Relaxed structures: Pm-3n Nb3Te(100) on I-42d MgGeP2(001)

5 cells of Nb3Te(100) on 4 of MgGeP2(001), with [02-1] along [100]; the film is strained by −2.2% and −2.2% in the plane and +1.3% along its normal. The learned potential PET-MAD placed the film on the substrate, for up to three pairs of terminations. DFT then relaxed up to 6 Å on each side of the interface, with the rest of the substrate held and the rest of the film rigid, and the same atoms of each slab alone.

The interface (28 Ge, 28 Mg, 75 Nb, 56 P and 25 Te atoms), relaxed in r2SCAN+rVV10:
212
Lattice="11.4915 0 0 0 11.4915 0 0 0 44.8" pbc="T T F"
P 1.785 5.027 6.997
P 7.531 5.027 6.997
P 1.785 10.773 6.997
P 7.531 10.773 6.997
Mg 2.581 3.058 8.287
Mg 8.327 3.058 8.287
Mg 2.581 8.804 8.287
Mg 8.327 8.804 8.287
Ge 0.434 5.415 8.639
Ge 6.18 5.415 8.639
Ge 0.434 11.16 8.639
Ge 6.18 11.16 8.639
P 4.481 4.212 9.675
P 10.226 4.212 9.675
P 4.481 9.957 9.675
P 10.226 9.957 9.675
P 1.267 1.48 9.779
P 7.013 1.48 9.779
P 1.267 7.225 9.779
P 7.013 7.225 9.779
Mg 2.942 0.008 11.024
Mg 8.687 0.008 11.024
Mg 2.942 5.753 11.024
Mg 8.687 5.753 11.024
Ge 5.731 2.866 11.137
Ge 11.476 2.866 11.137
Ge 5.731 8.612 11.137
Ge 11.476 8.612 11.137
P 4.308 1.596 12.437
P 10.054 1.596 12.437
P 1.465 4.161 12.388
P 7.21 4.161 12.388
P 4.308 7.342 12.437
P 10.054 7.342 12.437
P 1.465 9.907 12.388
P 7.21 9.907 12.388
Mg 0 0 13.738
Mg 5.746 0 13.738
Ge 2.873 2.873 13.738
Ge 8.619 2.873 13.738
Mg 0 5.746 13.738
Mg 5.746 5.746 13.738
Ge 2.873 8.619 13.738
Ge 8.619 8.619 13.738
P 1.61 1.436 15.061
P 7.356 1.436 15.061
P 4.136 4.309 15.061
P 9.882 4.309 15.061
P 1.61 7.182 15.061
P 7.356 7.182 15.061
P 4.136 10.055 15.061
P 9.882 10.055 15.061
Ge 2.873 0 16.385
Ge 8.619 0 16.385
Mg 0 2.873 16.385
Mg 5.746 2.873 16.385
Ge 2.873 5.746 16.385
Ge 8.619 5.746 16.385
Mg 0 8.619 16.385
Mg 5.746 8.619 16.385
P 4.309 1.263 17.708
P 10.055 1.263 17.708
P 1.436 4.483 17.708
P 7.182 4.483 17.708
P 4.309 7.009 17.708
P 10.055 7.009 17.708
P 1.436 10.228 17.708
P 7.182 10.228 17.708
Ge 0 0 19.032
Ge 5.746 0 19.032
Mg 2.873 2.873 19.032
Mg 8.619 2.873 19.032
Ge 0 5.746 19.032
Ge 5.746 5.746 19.032
Mg 2.873 8.619 19.032
Mg 8.619 8.619 19.032
P 4.458 4.383 20.261
P 1.297 7.134 20.308
P 4.65 9.951 20.305
P 1.118 1.396 20.428
P 7.041 1.425 20.437
P 9.995 4.486 20.402
P 7.279 7.005 20.384
P 10.238 10.067 20.526
Ge 6.038 8.546 21.523
Mg 2.708 11.048 21.508
Ge 5.679 2.974 21.601
Ge 11.224 2.963 21.586
Mg 2.901 5.77 21.741
Ge 11.45 8.328 21.729
Mg 8.616 0.078 21.907
P 3.835 1.697 21.896
Mg 8.438 5.634 22.333
Mg 0.017 0.13 22.642
P 4.374 7.57 22.649
P 1.357 4.068 22.662
Mg 5.346 11.421 22.769
P 1.435 9.528 23.12
P 7.336 9.776 23.132
P 9.775 1.991 23.224
P 6.368 4.091 23.549
Ge 2.792 2.618 23.729
P 10.725 7.454 23.893
Ge 3.765 9.32 24.017
Mg 5.683 6.446 24.398
Ge 8.65 3.708 24.494
Mg 0.277 5.216 24.503
P 1.633 0.755 24.563
Ge 10.805 9.769 24.552
P 7.622 8.352 24.848
P 2.96 5.947 24.933
P 5.407 1.422 24.971
Nb 1.63 8.184 25.291
Nb 4.409 3.728 25.435
Nb 8.927 6.289 25.397
Nb 6.188 10.572 25.488
Nb 11.015 1.567 25.59
Te 8.738 0.341 26.853
Nb 1.753 11.294 26.947
Te 1.878 2.683 27.035
Te 6.467 4.941 26.989
Te 10.993 7.203 27.049
Nb 6.4 7.844 27.048
Nb 8.701 8.992 27.02
Te 4.082 9.519 27.001
Nb 4.144 0.895 27.081
Nb 6.466 2.052 27.113
Nb 8.776 3.262 27.087
Nb 1.798 5.489 27.113
Nb 4.14 6.6 27.088
Nb 11.068 10.088 27.113
Nb 10.999 4.299 27.154
Nb 1.832 8.368 28.239
Nb 11.039 1.464 28.329
Nb 4.185 3.762 28.321
Nb 8.714 6.085 28.301
Nb 6.447 10.686 28.287
Nb 8.184 1.462 29.644
Nb 9.302 10.693 29.637
Nb 2.409 1.483 29.67
Te 5.295 1.47 29.704
Nb 1.264 3.754 29.689
Nb 7.012 3.791 29.68
Te 9.877 3.776 29.74
Nb 0.109 6.092 29.676
Te 2.991 6.067 29.706
Nb 5.875 6.058 29.664
Nb 4.712 8.385 29.667
Te 7.583 8.385 29.681
Nb 10.457 8.364 29.678
Te 0.706 10.667 29.699
Nb 3.57 10.655 29.66
Nb 11.038 1.465 30.998
Nb 4.15 3.773 31.004
Nb 8.732 6.087 30.995
Nb 1.84 8.366 30.974
Nb 6.438 10.671 30.997
Te 8.738 0.327 32.349
Nb 4.146 0.905 32.349
Te 1.843 2.626 32.349
Nb 8.743 3.203 32.349
Te 6.439 4.924 32.349
Nb 1.848 5.502 32.349
Te 11.036 7.222 32.349
Nb 6.445 7.8 32.349
Te 4.141 9.521 32.349
Nb 11.041 10.098 32.349
Nb 6.432 2.048 32.351
Nb 11.029 4.346 32.351
Nb 4.134 6.644 32.351
Nb 8.731 8.943 32.351
Nb 1.836 11.241 32.351
Nb 11.035 1.478 33.705
Nb 4.14 3.776 33.705
Nb 8.737 6.074 33.705
Nb 1.842 8.373 33.705
Nb 6.439 10.671 33.705
Te 5.288 1.478 34.913
Te 9.885 3.776 34.913
Te 2.99 6.075 34.913
Te 7.587 8.373 34.913
Te 0.692 10.671 34.913
Nb 2.412 1.485 35.034
Nb 8.165 1.47 35.036
Nb 1.27 3.768 35.036
Nb 7.009 3.784 35.034
Nb 0.114 6.082 35.034
Nb 5.867 6.067 35.036
Nb 4.71 8.38 35.034
Nb 10.463 8.365 35.036
Nb 3.568 10.663 35.036
Nb 9.307 10.679 35.034
Nb 11.034 1.476 36.428
Nb 4.139 3.775 36.428
Nb 8.736 6.073 36.428
Nb 1.841 8.371 36.428
Nb 6.438 10.669 36.428
Nb 4.197 0.931 37.459
Nb 6.383 2.025 37.458
Nb 8.793 3.229 37.459
Nb 10.979 4.323 37.458
Nb 1.898 5.528 37.459
Nb 4.084 6.621 37.458
Nb 6.495 7.826 37.459
Nb 8.681 8.919 37.458
Nb 11.092 10.124 37.459
Nb 1.786 11.218 37.458
Te 8.734 0.327 37.856
Te 1.839 2.625 37.856
Te 6.435 4.923 37.856
Te 11.032 7.221 37.856
Te 4.137 9.52 37.856

The strained slab of Pm-3n Nb3Te(100) alone (75 Nb and 25 Te atoms), relaxed in r2SCAN+rVV10:
100
Lattice="11.4915 0 0 0 11.4915 0 0 0 25.6" pbc="T T F"
Nb 11.006 1.484 6.779
Nb 4.112 3.781 6.778
Nb 8.707 6.082 6.778
Nb 1.811 8.382 6.778
Nb 6.407 10.68 6.779
Te 8.707 0.336 7.821
Te 1.812 2.634 7.821
Te 6.409 4.932 7.822
Te 11.005 7.231 7.822
Te 4.11 9.529 7.821
Nb 4.157 0.927 8.015
Nb 6.364 2.042 8.015
Nb 8.756 3.226 8.014
Nb 10.961 4.341 8.015
Nb 1.86 5.524 8.014
Nb 4.064 6.638 8.014
Nb 6.453 7.821 8.016
Nb 8.658 8.936 8.013
Nb 11.049 10.12 8.016
Nb 1.764 11.235 8.013
Nb 11.005 1.485 9.3
Nb 4.111 3.783 9.3
Nb 8.707 6.081 9.3
Nb 1.812 8.379 9.3
Nb 6.409 10.678 9.3
Nb 2.381 1.499 10.588
Te 5.26 1.484 10.647
Nb 8.139 1.47 10.588
Nb 1.244 3.768 10.589
Nb 6.978 3.797 10.588
Te 9.856 3.783 10.647
Nb 0.083 6.095 10.589
Te 2.962 6.081 10.647
Nb 5.84 6.067 10.589
Nb 4.679 8.394 10.589
Te 7.558 8.38 10.647
Nb 10.436 8.365 10.588
Te 0.663 10.678 10.647
Nb 3.542 10.663 10.588
Nb 9.275 10.692 10.589
Nb 11.005 1.484 11.96
Nb 4.11 3.783 11.96
Nb 8.707 6.081 11.96
Nb 1.812 8.379 11.96
Nb 6.409 10.678 11.96
Te 8.707 0.335 13.293
Nb 4.116 0.912 13.292
Nb 6.402 2.055 13.295
Te 1.812 2.633 13.293
Nb 8.713 3.211 13.292
Nb 10.999 4.353 13.295
Te 6.409 4.931 13.293
Nb 1.818 5.509 13.292
Nb 4.104 6.652 13.295
Te 11.005 7.23 13.293
Nb 6.414 7.807 13.292
Nb 8.7 8.95 13.295
Te 4.111 9.528 13.293
Nb 11.011 10.106 13.292
Nb 1.805 11.248 13.295
Nb 11.005 1.485 14.649
Nb 4.11 3.783 14.649
Nb 8.707 6.082 14.649
Nb 1.812 8.38 14.649
Nb 6.408 10.678 14.649
Te 5.258 1.486 15.856
Te 9.855 3.784 15.856
Te 2.96 6.082 15.856
Te 7.556 8.38 15.856
Te 0.662 10.679 15.856
Nb 2.382 1.493 15.978
Nb 8.135 1.478 15.98
Nb 1.24 3.776 15.98
Nb 6.978 3.791 15.978
Nb 0.083 6.089 15.978
Nb 5.836 6.074 15.98
Nb 4.68 8.388 15.978
Nb 10.433 8.372 15.98
Nb 3.538 10.671 15.98
Nb 9.277 10.686 15.978
Nb 11.004 1.484 17.372
Nb 4.109 3.782 17.372
Nb 8.706 6.08 17.372
Nb 1.811 8.379 17.372
Nb 6.407 10.677 17.372
Nb 4.166 0.939 18.402
Nb 6.352 2.032 18.401
Nb 8.763 3.237 18.402
Nb 10.949 4.33 18.401
Nb 1.868 5.535 18.402
Nb 4.054 6.628 18.401
Nb 6.465 7.833 18.402
Nb 8.651 8.927 18.401
Nb 11.061 10.132 18.402
Nb 1.756 11.225 18.401
Te 8.704 0.334 18.799
Te 1.809 2.632 18.799
Te 6.405 4.931 18.799
Te 11.002 7.229 18.799
Te 4.107 9.527 18.799

The interface (28 Ge, 28 Mg, 75 Nb, 56 P and 25 Te atoms), relaxed in r2SCAN+rVV10:
212
Lattice="11.4915 0 0 0 11.4915 0 0 0 44.8" pbc="T T F"
P 1.785 5.027 6.607
P 7.531 5.027 6.607
P 1.785 10.773 6.607
P 7.531 10.773 6.607
Mg 2.581 3.058 7.897
Mg 8.327 3.058 7.897
Mg 2.581 8.804 7.897
Mg 8.327 8.804 7.897
Ge 0.434 5.415 8.25
Ge 6.18 5.415 8.25
Ge 0.434 11.16 8.25
Ge 6.18 11.16 8.25
P 4.481 4.212 9.285
P 10.226 4.212 9.285
P 4.481 9.957 9.285
P 10.226 9.957 9.285
P 1.267 1.48 9.39
P 7.013 1.48 9.39
P 1.267 7.225 9.39
P 7.013 7.225 9.39
Mg 2.942 0.008 10.634
Mg 8.687 0.008 10.634
Mg 2.942 5.753 10.634
Mg 8.687 5.753 10.634
Ge 5.731 2.866 10.748
Ge 11.476 2.866 10.748
Ge 5.731 8.612 10.748
Ge 11.476 8.612 10.748
P 4.308 1.596 12.047
P 10.054 1.596 12.047
P 1.465 4.161 11.999
P 7.21 4.161 11.999
P 4.308 7.342 12.047
P 10.054 7.342 12.047
P 1.465 9.907 11.999
P 7.21 9.907 11.999
Mg 0 0 13.348
Mg 5.746 0 13.348
Ge 2.873 2.873 13.348
Ge 8.619 2.873 13.348
Mg 0 5.746 13.348
Mg 5.746 5.746 13.348
Ge 2.873 8.619 13.348
Ge 8.619 8.619 13.348
P 1.61 1.436 14.672
P 7.356 1.436 14.672
P 4.136 4.309 14.672
P 9.882 4.309 14.672
P 1.61 7.182 14.672
P 7.356 7.182 14.672
P 4.136 10.055 14.672
P 9.882 10.055 14.672
Ge 2.873 0 15.995
Ge 8.619 0 15.995
Mg 0 2.873 15.995
Mg 5.746 2.873 15.995
Ge 2.873 5.746 15.995
Ge 8.619 5.746 15.995
Mg 0 8.619 15.995
Mg 5.746 8.619 15.995
P 4.309 1.263 17.319
P 10.055 1.263 17.319
P 1.436 4.483 17.319
P 7.182 4.483 17.319
P 4.309 7.009 17.319
P 10.055 7.009 17.319
P 1.436 10.228 17.319
P 7.182 10.228 17.319
Ge 0 0 18.642
Ge 5.746 0 18.642
Mg 2.873 2.873 18.642
Mg 8.619 2.873 18.642
Ge 0 5.746 18.642
Ge 5.746 5.746 18.642
Mg 2.873 8.619 18.642
Mg 8.619 8.619 18.642
P 1.344 1.415 19.904
P 7.035 1.417 19.895
P 4.396 10.09 19.927
P 10.153 10.076 19.944
P 10.28 4.356 19.993
P 1.25 7.176 20.029
P 6.963 7.185 19.977
P 4.505 4.322 20.09
Ge 0.25 2.986 21.184
Ge 5.648 8.651 21.215
Mg 8.629 0.094 21.313
Ge 5.831 2.752 21.311
Ge 11.293 8.536 21.259
Mg 2.848 0.011 21.353
Mg 8.547 5.751 21.356
Mg 2.954 5.862 21.476
P 10.177 1.804 22.279
P 7.037 9.994 22.392
P 1.163 9.929 22.453
P 4.446 1.452 22.711
P 7.335 3.95 22.66
P 1.648 4.107 22.705
P 9.87 7.39 22.782
P 4.294 7.709 22.987
Mg 11.133 0.041 23.663
Mg 11.277 5.457 23.779
Mg 5.421 4.874 23.864
Ge 8.138 8.699 23.94
Ge 9.003 2.87 23.988
Ge 3.286 2.956 24.044
P 6.107 7.259 24.199
Ge 2.361 9.054 24.174
Mg 5.744 11.233 24.205
P 8.434 0.468 24.282
P 1.471 1.132 25.047
P 1.745 6.762 25.061
Te 6.188 1.773 26.45
Te 8.507 6.207 26.377
Nb 6.865 8.527 26.401
Nb 2.324 10.714 26.435
Nb 9.126 1.616 26.514
Nb 10.134 3.91 26.45
Nb 4.345 4.006 26.457
Te 10.797 10.683 26.499
Nb 7.913 10.808 26.486
Nb 3.325 1.635 26.555
Te 1.485 3.95 26.552
Nb 5.633 6.187 26.554
Nb 11.299 6.224 26.648
Te 4.066 8.528 26.647
Nb 1.053 8.499 26.673
Nb 0.431 1.576 27.534
Nb 2.748 6.226 27.55
Nb 5.136 10.881 27.594
Nb 7.354 3.962 27.678
Nb 9.633 8.476 27.733
Te 2.767 0.454 29.119
Nb 7.364 1.057 29.088
Nb 5.071 2.178 29.096
Te 9.657 2.781 29.129
Nb 2.744 3.324 29.113
Nb 0.452 4.501 29.148
Te 5.039 5.042 29.135
Nb 9.617 5.643 29.118
Nb 7.355 6.772 29.085
Te 7.354 9.655 29.119
Nb 0.472 10.275 29.117
Nb 9.658 11.393 29.123
Te 0.454 7.361 29.197
Nb 5.058 7.918 29.19
Nb 2.761 9.064 29.151
Nb 0.466 1.612 30.375
Nb 7.352 3.914 30.404
Nb 2.764 6.21 30.397
Nb 9.64 8.517 30.427
Nb 5.067 10.809 30.392
Nb 3.33 1.609 31.777
Te 6.206 1.616 31.777
Nb 9.081 1.621 31.778
Te 1.609 3.914 31.777
Nb 4.484 3.919 31.778
Nb 10.225 3.908 31.777
Nb 5.628 6.206 31.777
Te 8.504 6.212 31.777
Nb 11.379 6.218 31.778
Nb 1.031 8.504 31.777
Te 3.908 8.511 31.777
Nb 6.783 8.516 31.778
Nb 2.186 10.814 31.778
Nb 7.926 10.803 31.777
Te 10.803 10.809 31.777
Nb 0.46 1.616 33.109
Nb 7.354 3.914 33.109
Nb 2.758 6.213 33.109
Nb 9.653 8.511 33.109
Nb 5.056 10.809 33.109
Te 2.757 0.465 34.383
Te 9.652 2.763 34.383
Te 5.055 5.061 34.383
Te 0.459 7.36 34.383
Te 7.354 9.658 34.383
Nb 7.34 1.047 34.464
Nb 5.068 2.183 34.465
Nb 2.744 3.345 34.464
Nb 0.471 4.482 34.465
Nb 9.639 5.643 34.464
Nb 7.366 6.78 34.465
Nb 5.042 7.942 34.464
Nb 2.77 9.078 34.465
Nb 0.445 10.24 34.464
Nb 9.665 11.377 34.465
Nb 0.46 1.614 35.773
Nb 7.355 3.912 35.773
Nb 2.759 6.21 35.773
Nb 9.653 8.509 35.773
Nb 5.057 10.807 35.773
Nb 3.311 1.571 37
Nb 9.098 1.653 37.003
Nb 10.206 3.869 37
Nb 4.502 3.951 37.003
Nb 5.609 6.167 37
Nb 11.397 6.25 37.003
Nb 1.012 8.466 37
Nb 6.8 8.548 37.003
Nb 2.204 10.846 37.003
Nb 7.907 10.764 37
Te 6.205 1.612 37.265
Te 1.608 3.91 37.265
Te 8.503 6.209 37.265
Te 3.906 8.507 37.265
Te 10.801 10.805 37.265
Nb 0.447 1.617 38.271
Nb 7.342 3.915 38.271
Nb 2.746 6.214 38.271
Nb 9.641 8.512 38.271
Nb 5.044 10.81 38.271

The strained slab of Pm-3n Nb3Te(100) alone (75 Nb and 25 Te atoms), relaxed in r2SCAN+rVV10:
100
Lattice="11.4915 0 0 0 11.4915 0 0 0 25.6" pbc="T T F"
Te 6.215 1.613 6.78
Te 1.618 3.911 6.78
Te 8.513 6.21 6.78
Te 3.916 8.508 6.78
Te 10.811 10.806 6.78
Nb 3.328 1.556 7.2
Nb 9.102 1.671 7.199
Nb 10.223 3.855 7.2
Nb 4.505 3.969 7.199
Nb 5.626 6.153 7.2
Nb 11.4 6.267 7.199
Nb 1.029 8.451 7.2
Nb 6.804 8.566 7.199
Nb 7.924 10.75 7.2
Nb 2.207 10.864 7.199
Nb 0.469 1.613 8.195
Nb 7.364 3.912 8.195
Nb 2.767 6.21 8.195
Nb 9.662 8.508 8.195
Nb 5.065 10.806 8.195
Nb 7.349 1.05 9.623
Nb 5.081 2.177 9.624
Nb 2.752 3.348 9.623
Nb 0.484 4.475 9.624
Nb 9.647 5.646 9.623
Nb 7.379 6.774 9.624
Nb 5.05 7.945 9.623
Nb 2.782 9.072 9.624
Nb 0.454 10.243 9.623
Nb 9.677 11.37 9.624
Te 2.767 0.464 9.71
Te 9.662 2.762 9.71
Te 5.065 5.061 9.71
Te 0.469 7.359 9.71
Te 7.364 9.657 9.71
Nb 0.469 1.614 10.932
Nb 7.364 3.912 10.932
Nb 2.767 6.21 10.932
Nb 9.662 8.508 10.932
Nb 5.066 10.807 10.932
Nb 3.339 1.607 12.305
Te 6.215 1.614 12.305
Nb 9.09 1.619 12.305
Te 1.619 3.912 12.305
Nb 4.494 3.917 12.305
Nb 10.234 3.906 12.305
Nb 5.637 6.204 12.305
Te 8.514 6.21 12.305
Nb 11.389 6.215 12.305
Nb 1.041 8.502 12.305
Te 3.917 8.508 12.305
Nb 6.792 8.514 12.305
Nb 2.195 10.812 12.305
Nb 7.936 10.8 12.305
Te 10.812 10.807 12.305
Nb 0.469 1.614 13.637
Nb 7.364 3.912 13.637
Nb 2.767 6.21 13.637
Nb 9.662 8.509 13.637
Nb 5.066 10.807 13.637
Te 2.766 0.463 14.911
Te 9.661 2.761 14.911
Te 5.065 5.059 14.911
Te 0.468 7.358 14.911
Te 7.363 9.656 14.911
Nb 7.35 1.045 14.992
Nb 5.077 2.181 14.992
Nb 2.753 3.343 14.992
Nb 0.481 4.479 14.992
Nb 9.648 5.641 14.992
Nb 7.376 6.778 14.992
Nb 5.051 7.94 14.992
Nb 2.779 9.076 14.992
Nb 0.455 10.238 14.992
Nb 9.674 11.374 14.992
Nb 0.47 1.611 16.301
Nb 7.364 3.91 16.301
Nb 2.768 6.208 16.301
Nb 9.663 8.506 16.301
Nb 5.066 10.805 16.301
Nb 3.32 1.568 17.528
Nb 9.108 1.651 17.53
Nb 4.511 3.949 17.53
Nb 10.215 3.867 17.528
Nb 5.619 6.165 17.528
Nb 11.406 6.247 17.53
Nb 1.022 8.463 17.528
Nb 6.809 8.546 17.53
Nb 2.213 10.844 17.53
Nb 7.917 10.762 17.528
Te 6.214 1.61 17.792
Te 1.617 3.908 17.792
Te 8.512 6.206 17.792
Te 3.916 8.505 17.792
Te 10.81 10.803 17.792
Nb 0.457 1.615 18.799
Nb 7.352 3.913 18.799
Nb 2.755 6.211 18.799
Nb 9.65 8.51 18.799
Nb 5.053 10.808 18.799
